Relaxed surfaces of W3S8Ba2 (P321)

Miller indices refer to the conventional cell with roughly a = 5.5 Å, c = 11.9 Å. A slab's termination, or an adsorbate's site, needn't be the most stable one. Unless it was free, the lattice is the bulk crystal's, which may come from another functional.

A (0001) slab (2 Ba, 8 S and 3 W atoms), relaxed in r2SCAN+rVV10 with the first 5 atoms held:
13
Lattice="5.4434 0 0 -2.7217 4.7141 0 0 0 25.157" pbc="T T F"
S -0.905 1.572 11.052
S 1.813 3.145 11.052
S -0.908 4.711 11.052
Ba 0 3.143 14.136
S 2.722 1.571 14.23
S 1.815 0.004 7.904
S 4.533 1.57 7.904
S 1.817 3.141 7.904
W 0 0 9.474
W 2.722 1.571 9.484
W 0 3.143 9.469
Ba 2.722 1.571 17.232
S 0 3.143 17.18

A (12-32) slab (14 Ba, 56 S and 21 W atoms), relaxed in r2SCAN+rVV10 with the first 35 atoms held:
91
Lattice="14.4018 0 0 4.1148 12.9415 0 0 0 27.7586" pbc="T T F"
W 12.344 0.641 11.733
S 5.829 2.333 11.869
Ba 10.287 8.789 11.871
Ba 7.201 5.625 12.159
S 6.857 12.081 12.166
W 1.029 0.831 12.297
S 8.913 2.496 12.436
S 10.287 5.879 12.704
S 9.943 12.244 12.732
W 4.115 0.981 12.871
S 12.004 2.659 13.007
S 16.459 9.025 13.039
S 13.033 12.408 13.305
W 7.201 1.132 13.446
S 15.088 2.824 13.582
Ba 5.144 9.279 13.584
Ba 2.057 6.115 13.872
S 16.115 12.572 13.879
W 10.287 1.321 14.01
S 3.769 2.986 14.149
S 5.144 6.369 14.417
S 4.799 12.734 14.445
W 13.373 1.472 14.584
S 6.86 3.15 14.72
S 11.316 9.516 14.752
S 7.889 12.898 15.018
W 2.057 1.622 15.159
S 9.944 3.315 15.295
Ba 14.402 9.77 15.297
S 6.857 0.121 15.592
Ba 11.316 6.606 15.585
W 5.144 1.812 15.723
S 13.028 3.477 15.862
S 14.402 6.86 16.13
S 9.943 0.283 16.158
S 14.079 12.263 6.802
S 17.132 12.011 7.953
S 1.685 1.3 8.365
W 12.675 12.689 8.52
S 4.197 7.177 8.822
Ba 6.897 8.522 8.774
S 4.804 1.431 8.895
W 15.071 12.828 8.932
Ba 3.072 4.263 9.043
S 5.709 5.741 9.223
S 5.799 11.321 9.2
W 4.158 12.937 9.446
S 7.884 1.714 9.516
S 8.943 11.459 9.687
W 3.126 0.14 9.951
S 12.599 8.012 9.981
S 10.966 1.883 10.091
Ba 15.573 8.36 10.266
S 12.01 11.543 10.409
W 6.183 0.325 10.539
S 14.05 1.986 10.689
Ba 12.522 5.227 10.798
S 15.555 5.417 10.978
S 15.071 11.708 10.958
W 9.249 0.508 11.178
S 2.753 2.115 11.295
S 18.174 11.915 11.548
S 7.302 8.504 11.578
W 8.223 1.959 16.284
S 6.185 9.984 16.379
S 1.767 3.656 16.535
S 13.052 0.529 16.776
Ba 9.175 10.137 16.752
W 11.263 2.14 16.907
S 4.846 3.834 17.004
Ba 6.169 7.023 17.228
S 1.746 0.685 17.389
W 14.451 2.362 17.56
S 7.794 3.972 17.576
S 9.197 7.311 17.58
S 4.838 0.739 17.89
W 3.246 2.457 18.012
S 15.458 10.385 18.04
S 10.799 4.201 18.188
S 7.808 0.931 18.44
Ba 3.988 10.675 18.405
W 6.114 2.613 18.623
Ba 15.46 7.513 18.823
S 13.969 4.317 18.921
S 10.799 1.068 19.055
W 9.12 2.777 19.118
S 3.938 7.804 19.06
W 12.277 2.868 19.485
S 13.96 1.294 19.709
S 4.111 3.065 20.042
S 7.535 3.209 20.69

A (11-22) slab (20 Ba, 80 S and 30 W atoms), relaxed in r2SCAN+rVV10 with the first 40 atoms held:
130
Lattice="13.5799 0 0 0 18.8564 0 0 0 28.2715" pbc="T T F"
S 4.861 6.285 12.446
S 4.861 15.714 12.446
Ba 4.947 3.143 12.484
Ba 4.947 12.571 12.484
S 8.135 1.572 12.891
S 8.136 4.711 12.888
S 8.137 7.859 12.887
S 8.135 11 12.891
S 8.136 14.14 12.888
S 8.137 17.287 12.887
Ba 0.996 1.571 13.726
Ba 0.996 11 13.726
S 1.083 7.857 13.764
S 1.083 17.285 13.764
S 11.024 1.569 14.15
S 11.024 4.717 14.151
S 11.022 7.856 14.154
S 11.024 10.998 14.15
S 11.024 14.145 14.151
S 11.022 17.284 14.154
W 9.204 6.285 14.346
W 9.204 15.714 14.346
W 9.216 0 14.352
W 9.228 3.143 14.357
W 9.216 9.428 14.352
W 9.228 12.571 14.357
S 3.77 1.571 14.939
S 3.77 11 14.939
Ba 3.856 7.857 14.977
Ba 3.856 17.285 14.977
S 7.046 3.145 15.38
S 7.044 6.286 15.385
S 7.045 9.426 15.381
S 7.046 12.573 15.38
S 7.044 15.714 15.385
S 7.045 18.854 15.381
Ba 13.485 6.285 16.219
Ba 13.485 15.714 16.219
S 13.572 3.143 16.257
S 13.572 12.571 16.257
S 11.141 4.638 7.689
S 10.382 7.831 7.827
S 10.373 11.071 7.891
S 10.529 17.257 7.908
S 12.849 14.112 8.375
S 12.865 1.636 8.543
Ba 2.504 11.785 8.847
S 13.185 10.931 9.014
S 3.382 17.169 8.954
S 13.193 7.713 9.091
Ba 2.785 1.211 9.179
S 13.295 17.272 9.206
W 11.358 6.267 9.32
W 11.407 9.395 9.284
W 11.386 3.17 9.417
W 11.437 12.561 9.364
W 11.498 15.676 9.406
W 11.505 18.805 9.398
S 3.498 9.055 9.683
S 5.049 10.469 9.995
S 5.551 1.405 10.145
Ba 6.049 17.343 10.189
S 9.304 0.011 10.335
S 9.235 3.092 10.299
Ba 6.208 7.726 10.31
S 9.249 12.604 10.347
S 9.29 15.68 10.338
S 9.235 6.253 10.358
S 9.256 9.422 10.366
S 2.082 3.276 11.348
Ba 1.957 6.413 11.326
Ba 1.986 15.841 11.267
S 2.136 12.803 11.484
S 12.163 3.171 11.602
S 12.097 6.231 11.605
S 12.095 9.408 11.596
S 12.137 12.552 11.61
S 12.138 0.006 11.663
S 12.137 15.701 11.667
W 10.317 1.579 11.84
W 10.291 4.676 11.837
W 10.295 11.002 11.839
W 10.321 14.132 11.85
W 10.315 7.839 11.854
W 10.318 17.284 11.857
S 9.9 0.006 16.673
S 9.893 3.118 16.664
S 9.894 6.307 16.658
S 9.899 9.436 16.674
S 9.9 12.54 16.661
S 9.903 15.739 16.653
W 8.078 1.554 16.869
W 8.102 4.71 16.867
W 8.099 7.883 16.878
W 8.073 10.984 16.875
W 8.112 14.14 16.853
W 8.1 17.309 16.883
Ba 2.828 3.148 17.37
S 2.755 6.258 17.352
Ba 2.83 12.596 17.368
S 2.756 15.696 17.369
S 5.865 14.145 17.729
S 5.81 4.717 17.778
S 5.896 1.599 18.009
S 5.871 7.85 17.961
S 5.899 11.038 18.025
S 5.885 17.27 17.983
Ba 12.508 1.48 18.523
Ba 12.524 10.914 18.528
S 12.802 7.975 18.581
S 12.792 17.396 18.588
S 8.922 14.152 19.121
W 7.057 3.368 19.196
S 8.929 4.73 19.192
W 7.049 6.106 19.159
W 7.018 15.538 19.223
S 8.721 1.597 19.28
S 8.733 7.841 19.261
S 8.689 11.034 19.287
W 7.02 12.791 19.261
S 8.717 17.252 19.267
W 6.937 9.393 19.416
W 6.949 18.838 19.419
S 1.7 1.488 19.575
S 1.72 10.919 19.564
Ba 1.946 8.02 19.661
Ba 1.93 17.443 19.677
S 6.202 14.183 20.978
S 6 0.008 21.331
S 5.981 9.306 21.323

A (11-21) slab (10 Ba, 40 S and 15 W atoms), relaxed in r2SCAN+rVV10 with the first 26 atoms held:
65
Lattice="9.4282 0 0 4.7141 12.7354 0 0 0 28.6495" pbc="T T F"
Ba 3.143 3.389 12.106
S 6.285 3.481 12.126
S 4.717 9.645 12.545
S 7.856 9.644 12.549
S 10.998 9.645 12.544
S 3.143 6.346 12.753
Ba 6.285 6.438 12.773
S 4.711 12.724 13.219
S 7.859 12.724 13.218
S 11 12.723 13.222
W 6.285 11.004 13.772
W 9.428 10.99 13.769
W 12.571 10.977 13.766
Ba 7.857 2.807 14.765
S 1.571 2.899 14.785
S 6.284 9.064 15.203
S 9.431 9.063 15.204
S 12.57 9.063 15.207
S 7.857 5.764 15.412
Ba 11 5.856 15.432
S 6.286 12.142 15.881
S 9.426 12.142 15.878
S 12.573 12.143 15.876
W 4.714 10.409 16.428
W 7.857 10.396 16.425
W 11 10.422 16.431
S 7.864 11.519 7.026
S 6.232 0.747 7.425
S 9.488 0.672 7.356
W 6.243 12.144 8.57
W 9.475 12.156 8.559
W 12.582 12.287 8.615
Ba 7.865 3.981 9.592
S 10.792 4.047 9.775
S 6.244 10.191 9.822
S 9.47 10.21 9.824
S 12.569 10.271 9.785
S 7.91 6.849 10.264
Ba 10.872 6.955 10.347
S 1.602 0.613 10.517
S 4.678 0.607 10.531
S 7.861 0.653 10.588
W 7.853 11.538 11.085
W 4.722 11.581 11.099
W 10.996 11.596 11.108
Ba 3.194 2.208 17.267
S 6.271 2.396 17.318
S 3.172 5.221 17.919
Ba 6.241 5.4 17.945
S 7.869 8.403 17.883
S 10.981 8.378 17.877
S 4.722 8.51 18.031
S 7.87 11.63 18.616
S 10.995 11.606 18.609
S 4.698 11.439 18.703
W 9.43 9.837 18.976
W 6.462 9.828 19.11
W 12.394 9.777 19.104
Ba 8.009 1.812 19.687
S 1.519 2.008 19.747
S 8.031 4.703 20.239
Ba 10.94 4.882 20.36
S 9.409 9.317 21.049
S 12.505 9.243 21.17
S 6.331 9.318 21.171

A (21-31) slab (14 Ba, 56 S and 21 W atoms), relaxed in r2SCAN+rVV10 with the first 34 atoms held:
91
Lattice="14.4018 0 0 5.1435 12.5681 0 0 0 28.0756" pbc="T T F"
S 7.201 7.02 11.857
W 18.517 11.81 11.943
S 10.287 4.033 12.029
S 3.769 0.802 12.165
S 12 10.166 12.31
Ba 10.287 7.029 12.458
W 7.201 11.713 12.529
S 6.86 0.718 12.753
S 15.086 10.082 12.893
W 10.287 11.655 13.121
Ba 2.057 3.771 13.191
S 9.944 0.633 13.345
S 18.176 9.998 13.483
S 16.459 6.767 13.62
W 13.373 11.558 13.707
S 5.144 3.78 13.793
S 13.028 0.55 13.929
S 6.857 9.913 14.073
Ba 5.144 6.776 14.222
W 16.459 11.46 14.293
S 1.717 0.466 14.516
S 9.943 9.83 14.657
W 5.144 11.403 14.884
Ba 11.316 3.518 14.955
S 4.801 0.381 15.108
S 13.033 9.745 15.247
S 11.316 6.515 15.384
W 8.23 11.305 15.47
S 14.402 3.527 15.556
S 7.884 0.297 15.692
S 16.115 9.661 15.837
Ba 14.402 6.524 15.985
W 11.316 11.207 16.056
S 10.975 0.213 16.28
S 16.346 12.448 6.823
S 5.129 5.894 7.501
S 4.721 10.694 8.162
S 13.946 1.216 8.533
S 6.676 4.954 8.536
W 14.934 12.259 8.525
S 7.905 10.742 8.64
S 2.693 1.093 8.99
Ba 6.592 7.979 9.126
W 17.335 12.162 9.082
Ba 3.9 3.795 9.211
S 10.982 10.726 9.262
W 6.097 12.107 9.479
S 5.825 1.185 9.749
S 14.072 10.513 9.813
Ba 12.666 4.083 10.023
W 9.242 12.109 10.105
S 8.949 1.054 10.224
S 15.686 4.538 10.371
S 12.496 6.985 10.46
S 17.125 10.363 10.56
W 12.306 11.979 10.721
Ba 15.337 7.455 10.902
S 11.98 0.967 10.979
S 5.829 10.366 11.12
W 15.422 11.891 11.366
S 0.693 0.849 11.499
Ba 7.341 3.931 11.573
S 8.925 10.295 11.672
S 4.779 9.548 16.446
Ba 6.205 3.221 16.561
W 14.395 11.163 16.667
S 14.039 0.071 16.917
S 6.374 6.234 16.945
S 9.164 3.446 17.062
S 7.958 9.443 17.072
W 17.468 11.031 17.286
Ba 9.294 6.322 17.504
S 11.13 9.374 17.602
S 7.869 12.519 17.57
W 6.159 10.883 17.826
S 5.811 0.063 18.059
Ba 15.252 2.637 18.247
S 16.36 5.458 18.446
W 9.414 10.874 18.352
S 3.486 3.988 18.482
S 13.953 12.527 18.615
S 16.796 9.106 18.758
W 12.316 10.879 18.944
Ba 4.527 6.81 19.053
W 15.082 10.552 19.194
S 16.872 12.16 19.443
W 19.054 11.398 19.876
S 5.948 9.57 19.959
S 10.193 10.682 20.443
S 13.489 9.6 20.557
S 0.421 0.553 20.805

A (01-11) slab (12 Ba, 48 S and 18 W atoms), relaxed in r2SCAN+rVV10 with the first 30 atoms held:
78
Lattice="5.4434 0 0 0 26.6087 0 0 0 29.0248" pbc="T T F"
W 2.722 2.797 12.308
W 0 16.101 12.308
S 2.722 11.086 12.528
S 0 24.39 12.528
S 4.534 1.311 12.873
S 1.813 14.615 12.873
S 1.814 4.815 13.227
S 4.535 18.12 13.227
Ba 2.722 8.255 13.601
Ba 0 21.56 13.601
W 0 3.341 13.782
W 2.722 16.645 13.782
Ba 0 11.731 13.964
Ba 2.722 25.035 13.964
S 1.814 1.866 14.338
S 4.535 15.17 14.338
S 4.534 5.37 14.692
S 1.813 18.675 14.692
S 0 8.9 15.037
S 2.722 22.204 15.037
W 2.722 3.885 15.257
W 0 17.189 15.257
S 4.539 2.424 15.811
S 1.817 15.728 15.811
S 1.817 5.928 16.162
S 4.539 19.232 16.162
W 0 4.467 16.717
W 2.722 17.771 16.717
S 0 12.756 16.936
S 2.722 26.06 16.936
S 2.239 0.891 7.06
S 4.674 14.31 7.512
W 0.35 1.308 8.195
S 0.017 9.512 8.565
S 2.713 22.723 8.57
S 4.525 3.188 8.696
S 1.832 16.494 8.764
W 0.123 15 9.31
W 2.497 1.72 9.351
Ba 0.006 6.779 9.538
Ba 2.689 19.901 9.51
Ba 2.737 10.312 9.59
Ba 5.436 23.426 9.635
S 4.517 0.182 9.773
S 1.838 13.551 9.803
S 4.529 16.977 10.236
S 1.796 3.75 10.255
S 2.729 7.329 10.692
S 5.416 20.56 10.71
W 2.694 15.543 10.835
W 5.43 2.244 10.861
S 1.802 0.723 11.347
S 4.534 14.071 11.294
S 4.532 4.266 11.765
S 1.807 17.565 11.77
S 1.801 2.977 17.276
S 4.529 16.288 17.287
S 1.794 19.829 17.644
S 4.514 6.463 17.739
Ba 0.079 9.749 17.981
Ba 2.749 23.168 17.961
Ba 0.006 0.059 18.145
Ba 2.734 13.328 18.083
W 2.672 4.997 18.203
W 5.425 18.31 18.178
S 4.519 3.574 18.799
S 1.8 16.832 18.801
S 2.806 10.587 19.007
S 0.036 23.88 19.077
S 1.818 7.037 19.203
S 4.52 20.423 19.188
W 0.132 5.556 19.729
W 2.501 18.885 19.664
S 1.82 4.094 20.279
S 4.527 17.453 20.364
W 0.344 19.352 20.797
S 4.664 6.242 21.518
S 2.242 19.786 21.918

A (21-33) slab (14 Ba, 56 S and 21 W atoms), relaxed in r2SCAN+rVV10 with the first 35 atoms held:
91
Lattice="14.4018 0 0 1.0287 13.5409 0 0 0 27.0275" pbc="T T F"
S 11.316 4.015 11.554
S 9.943 7.405 11.716
W 2.057 9.074 11.789
S 3.769 10.769 11.869
Ba 6.172 0.53 11.996
Ba 14.402 3.867 12.137
S 13.033 7.17 12.263
W 5.144 8.864 12.345
S 6.86 10.535 12.415
S 9.258 0.382 12.579
S 1.713 6.934 12.811
W 8.23 8.617 12.885
S 9.944 10.299 12.964
S 6.172 3.312 13.191
S 4.799 6.701 13.353
W 11.316 8.37 13.426
S 13.028 10.066 13.506
Ba 2.057 13.368 13.634
Ba 9.258 3.164 13.774
S 7.889 6.466 13.9
W 14.402 8.161 13.982
S 1.717 9.831 14.052
S 5.144 13.22 14.216
S 10.972 6.231 14.448
W 3.086 7.914 14.522
S 4.801 9.595 14.601
S 1.029 2.608 14.828
S 14.057 5.998 14.99
W 6.172 7.667 15.063
S 7.884 9.362 15.143
Ba 11.316 12.664 15.271
Ba 4.115 2.46 15.411
S 2.746 5.763 15.537
W 9.258 7.458 15.619
S 10.975 9.128 15.689
S 11.023 11.346 6.517
S 14.097 11.327 7.653
S 2.748 9.167 7.844
W 9.625 10.655 8.147
S 5.87 8.998 8.327
W 12.014 10.462 8.555
S 8.922 8.587 8.899
Ba 1.355 1.365 9.021
W 1.129 10.268 9.061
S 2.782 11.928 9.127
S 12.001 8.326 9.433
Ba 9.66 5.232 9.502
W 4.196 10.063 9.568
S 5.868 11.756 9.594
S 7.863 3.033 9.689
S 2.277 4.107 9.894
S 0.691 8.138 10.032
W 7.234 9.835 10.105
S 8.95 11.541 10.176
Ba 10.732 1.286 10.317
S 3.793 7.914 10.604
Ba 5.346 4.531 10.698
W 10.297 9.559 10.709
S 12.002 11.306 10.705
S 13.753 1.052 11.039
S 6.872 7.677 11.137
S 2.982 2.588 11.208
W 13.368 9.333 11.213
S 15.091 11.007 11.275
S 5.859 5.479 16.036
S 14.489 12.714 16.062
W 12.286 7.185 16.198
S 14.071 8.798 16.269
S 10.394 2.01 16.362
S 8.817 5.261 16.61
Ba 13.366 2.068 16.797
W 1.073 6.879 16.796
S 2.775 8.553 16.835
Ba 6.378 12.168 16.837
S 11.822 5.019 17.218
W 4.252 6.722 17.216
S 5.842 8.439 17.367
S 9.386 12.122 17.434
S 5.533 1.509 17.795
W 7.121 6.443 17.803
S 0.599 4.787 17.935
S 8.785 8.17 17.884
Ba 1.235 10.936 18.139
W 10.112 6.265 18.309
S 4.095 10.847 18.324
Ba 8.308 1.326 18.454
S 11.795 7.968 18.482
W 13.313 6.146 18.686
S 5.095 5.811 19.129
S 0.593 7.675 19.096
S 8.535 5.531 19.773

A (21-33) slab (14 Ba, 56 S and 21 W atoms), relaxed in r2SCAN+rVV10 with the first 31 atoms held:
91
Lattice="14.4018 0 0 1.0287 13.5409 0 0 0 27.4002" pbc="T T F"
S 10.287 2.492 11.757
S 2.742 9.044 11.989
W 9.258 10.727 12.063
S 10.973 12.409 12.142
S 7.201 5.422 12.369
S 5.828 8.812 12.53
W 12.344 10.481 12.603
S 14.057 12.176 12.684
Ba 2.057 1.937 12.811
Ba 10.287 5.274 12.952
S 8.918 8.576 13.078
W 1.029 10.271 13.16
S 2.745 11.941 13.229
S 5.144 1.789 13.394
S 12 8.341 13.626
W 4.115 10.024 13.7
S 5.829 11.705 13.779
S 2.057 4.718 14.006
S 0.684 8.108 14.167
W 7.201 9.777 14.24
S 8.913 11.472 14.321
Ba 11.316 1.234 14.448
Ba 5.144 4.57 14.589
S 3.775 7.873 14.715
W 10.287 9.568 14.797
S 12.004 11.238 14.866
S 14.402 1.086 15.031
S 6.857 7.637 15.263
W 13.373 9.321 15.337
S 15.088 11.002 15.416
S 11.316 4.015 15.643
S 3.788 13.129 6.849
S 6.885 12.937 7.875
S 9.928 10.806 8.119
Ba 3.254 3.702 8.257
W 2.409 12.362 8.466
S 13.04 10.595 8.639
S 6.108 3.786 8.837
W 4.797 12.175 8.856
S 1.724 10.262 9.146
S 3.248 6.43 9.341
W 8.318 11.951 9.314
S 8.9 0.084 9.399
S 4.79 10.014 9.68
Ba 12.432 3.086 9.805
Ba 6.148 6.578 9.85
W 11.346 11.724 9.845
S 13.051 13.374 9.857
S 1.033 3.087 10.162
S 7.876 9.81 10.295
W 14.395 11.467 10.384
S 1.723 13.183 10.5
S 10.98 9.559 10.866
S 12.461 5.788 10.968
W 3.084 11.185 10.981
S 4.784 12.97 11.013
Ba 7.27 2.466 11.258
Ba 1.049 5.987 11.377
S 14.068 9.31 11.413
W 6.145 10.991 11.491
S 7.875 12.645 11.554
S 9.992 7.384 15.881
W 2.053 9.08 15.864
Ba 6.161 0.438 15.974
S 3.78 10.756 15.962
Ba 14.376 3.94 16.117
S 13.073 7.129 16.33
S 9.157 0.656 16.461
W 5.093 8.826 16.47
S 6.878 10.448 16.545
S 1.624 6.934 16.894
W 8.293 8.538 17.082
S 9.987 10.219 17.13
S 6.097 3.302 17.201
Ba 9.093 3.357 17.531
S 4.622 6.602 17.476
W 11.469 8.361 17.503
Ba 2.098 13.432 17.526
S 13.059 10.084 17.616
S 5.011 13.407 18.034
S 7.818 6.395 18.124
W 14.321 8.128 18.097
S 1.625 9.817 18.148
S 1.117 2.667 18.568
W 2.949 7.908 18.585
S 4.631 9.598 18.745
W 6.137 7.762 18.911
Ba 3.961 2.549 19.132
S 7.795 9.257 19.359
S 12.346 7.504 19.455
S 1.386 7.24 20.081

A (01-12) slab (6 Ba, 24 S and 9 W atoms), relaxed in r2SCAN+rVV10 with the first 13 atoms held:
39
Lattice="5.4434 0 0 0 15.6101 0 0 0 26.7724" pbc="T T F"
W 2.722 2.847 11.657
S 1.813 5.051 11.956
S 2.722 12.77 12.024
S 4.535 1.59 12.607
W 0 3.786 12.918
S 4.539 6.001 13.21
Ba 0 13.794 13.219
S 1.817 2.541 13.862
Ba 2.722 10.358 13.852
W 2.722 4.756 14.154
S 1.814 6.952 14.465
S 0 11.382 15.048
S 4.534 3.491 15.115
S 2.275 14.89 7.349
S 4.548 2.021 8.084
W 0.372 0.085 8.251
S 5.417 10.233 8.638
W 2.52 0.871 9.201
S 1.821 3.099 9.389
Ba 2.695 11.208 9.444
S 4.54 15.16 10.107
Ba 5.429 7.844 10.343
W 0.004 1.88 10.423
S 4.546 4.081 10.691
S 2.707 8.689 11.281
S 1.814 0.584 11.395
W 0.007 5.71 15.425
S 4.541 7.943 15.744
S 0.027 15.452 15.779
S 1.827 4.468 16.382
Ba 2.749 0.74 16.733
W 2.708 6.688 16.673
S 1.856 8.96 16.927
S 4.562 5.549 17.684
Ba 0.026 12.874 17.651
W 0.164 7.751 17.895
S 2.749 13.943 18.377
S 1.847 6.518 18.899
S 4.723 9.053 19.332

A (21-34) slab (16 Ba, 64 S and 24 W atoms), relaxed in r2SCAN+rVV10 with the first 39 atoms held:
104
Lattice="14.4018 0 0 6.1722 14.338 0 0 0 28.2247" pbc="T T F"
Ba 11.316 0.206 12.032
S 2.057 3.718 11.991
S 12 7.36 12.027
S 17.147 10.983 12.044
W 4.115 9.024 12.293
S 15.086 7.067 12.538
Ba 5.144 3.504 12.553
S 5.829 10.685 12.563
S 6.172 14.33 12.594
W 7.201 8.717 12.801
S 3.775 6.771 13.055
S 8.913 10.392 13.075
W 10.287 8.445 13.33
S 11.316 2.832 13.537
S 6.857 6.474 13.573
S 12.004 10.097 13.59
Ba 12.344 13.658 13.578
W 13.373 8.138 13.839
Ba 14.402 2.619 14.099
S 9.943 6.182 14.084
S 15.088 9.8 14.109
S 15.431 13.444 14.141
W 16.459 7.831 14.347
S 13.033 5.885 14.601
S 18.171 9.506 14.621
W 5.144 7.56 14.876
S 6.172 1.947 15.083
S 16.115 5.589 15.119
S 6.86 9.211 15.136
Ba 7.201 12.772 15.124
W 8.23 7.253 15.385
Ba 9.258 1.733 15.645
S 4.799 5.296 15.63
S 9.944 8.914 15.655
S 10.287 12.559 15.687
W 11.316 6.946 15.893
S 7.889 5 16.147
S 13.028 8.621 16.167
W 14.402 6.674 16.422
S 9.924 12.193 6.823
S 16.101 9.965 7.841
S 13.017 12.023 7.883
S 4.798 9.649 8.338
W 8.533 11.299 8.367
W 10.924 11.087 8.733
S 7.854 9.155 8.863
W 14.491 10.882 9.204
S 10.94 8.855 9.331
Ba 6.958 0.595 9.444
S 16.081 12.588 9.479
W 17.526 10.621 9.663
S 14.05 8.634 9.899
S 19.201 12.249 9.877
S 13.071 3.048 10.004
Ba 14.928 5.205 10.025
W 6.164 10.277 10.196
S 7.522 3.464 10.29
S 17.145 8.341 10.445
Ba 1.554 1.131 10.493
S 7.886 11.949 10.487
W 9.245 9.896 10.757
S 5.826 8.001 10.961
S 10.932 11.65 10.97
S 4.619 0.756 11.131
Ba 10.502 4.216 11.154
W 12.311 9.634 11.217
S 8.917 7.644 11.507
S 14.023 11.307 11.5
S 8.309 2.036 11.655
W 15.411 9.347 11.779
S 1.226 1.161 16.44
S 11.021 4.668 16.735
S 16.128 8.312 16.688
Ba 16.187 12.149 16.734
W 3.075 6.344 16.942
S 14.102 4.346 17.093
S 19.276 11.833 17.14
Ba 4.201 0.791 17.158
S 4.78 7.999 17.199
W 6.148 6.038 17.448
S 7.944 7.635 17.736
S 2.721 4.103 17.791
S 10.836 0.421 18.142
S 5.742 3.757 18.093
W 9.306 5.675 18.05
Ba 10.969 11.148 18.086
S 13.312 13.042 18.223
S 11.011 7.337 18.304
W 12.525 5.474 18.42
Ba 13.921 0.059 18.557
S 8.787 3.427 18.802
S 14.112 7.171 18.783
W 15.241 5.102 19.012
Ba 6.46 10.244 18.951
S 8.324 12.424 19.009
S 17.1 6.684 19.319
W 4.237 4.796 19.586
S 5.741 6.606 19.786
Ba 8.545 0.577 19.854
W 7.035 4.631 19.87
S 13.304 4.294 20.241
S 8.827 6.033 20.4
S 2.217 4.061 20.733
S 5.535 3.631 21.31

A (01-12) slab (12 Ba, 48 S and 18 W atoms), relaxed in r2SCAN+rVV10 with the first 28 atoms held:
78
Lattice="5.4434 0 0 0 31.2201 0 0 0 27.0714" pbc="T T F"
W 2.722 2.847 11.657
W 2.722 18.457 11.657
S 1.813 5.051 11.956
S 2.722 12.77 12.024
S 1.813 20.661 11.956
S 2.722 28.38 12.024
S 4.535 1.59 12.607
S 4.535 17.2 12.607
W 0 3.786 12.918
W 0 19.396 12.918
S 4.539 6.001 13.21
Ba 0 13.794 13.219
S 4.539 21.611 13.21
Ba 0 29.404 13.219
S 1.817 2.541 13.862
Ba 2.722 10.358 13.852
S 1.817 18.151 13.862
Ba 2.722 25.968 13.852
W 2.722 4.756 14.154
W 2.722 20.366 14.154
S 1.814 6.952 14.465
S 1.814 22.562 14.465
S 0 11.382 15.048
S 0 26.992 15.048
S 4.534 3.491 15.115
S 4.534 19.101 15.115
W 0 5.694 15.414
W 0 21.305 15.414
S 2.274 30.508 7.345
S 1.996 15.109 7.74
S 4.548 2.025 8.084
W 0.371 0.09 8.248
S 4.562 17.646 8.175
S 0.024 10.225 8.675
S 5.424 25.825 8.654
W 2.52 0.873 9.2
W 2.877 16.413 9.179
S 1.82 3.101 9.389
Ba 2.746 11.303 9.405
S 1.835 18.615 9.395
Ba 2.702 26.792 9.458
S 4.571 15.201 10.141
S 4.54 30.771 10.103
Ba 5.433 23.409 10.321
W 0.004 1.881 10.422
Ba 0.027 7.849 10.364
W 5.424 17.471 10.399
S 4.545 4.082 10.692
S 4.545 19.691 10.693
S 2.748 8.728 11.268
S 1.815 16.22 11.33
S 2.712 24.277 11.304
S 1.814 0.584 11.393
S 4.537 7.932 15.741
S 4.536 23.568 15.678
S 0.026 15.423 15.803
S 5.434 31.095 15.767
S 1.823 4.461 16.379
S 1.824 20.07 16.38
W 2.726 22.271 16.649
W 2.703 6.68 16.672
Ba 2.749 16.303 16.708
Ba 2.711 0.743 16.751
S 1.849 8.95 16.93
S 1.819 24.601 16.968
Ba 5.423 28.58 17.614
S 4.556 5.537 17.676
Ba 0.024 12.849 17.666
S 4.542 21.051 17.682
W 0.155 7.739 17.893
W 5.241 23.279 17.872
S 2.746 13.927 18.397
S 2.702 29.547 18.417
W 3.093 24.062 18.824
S 1.84 6.506 18.897
S 1.826 22.126 18.987
S 4.718 9.043 19.331
S 4.996 24.864 19.726
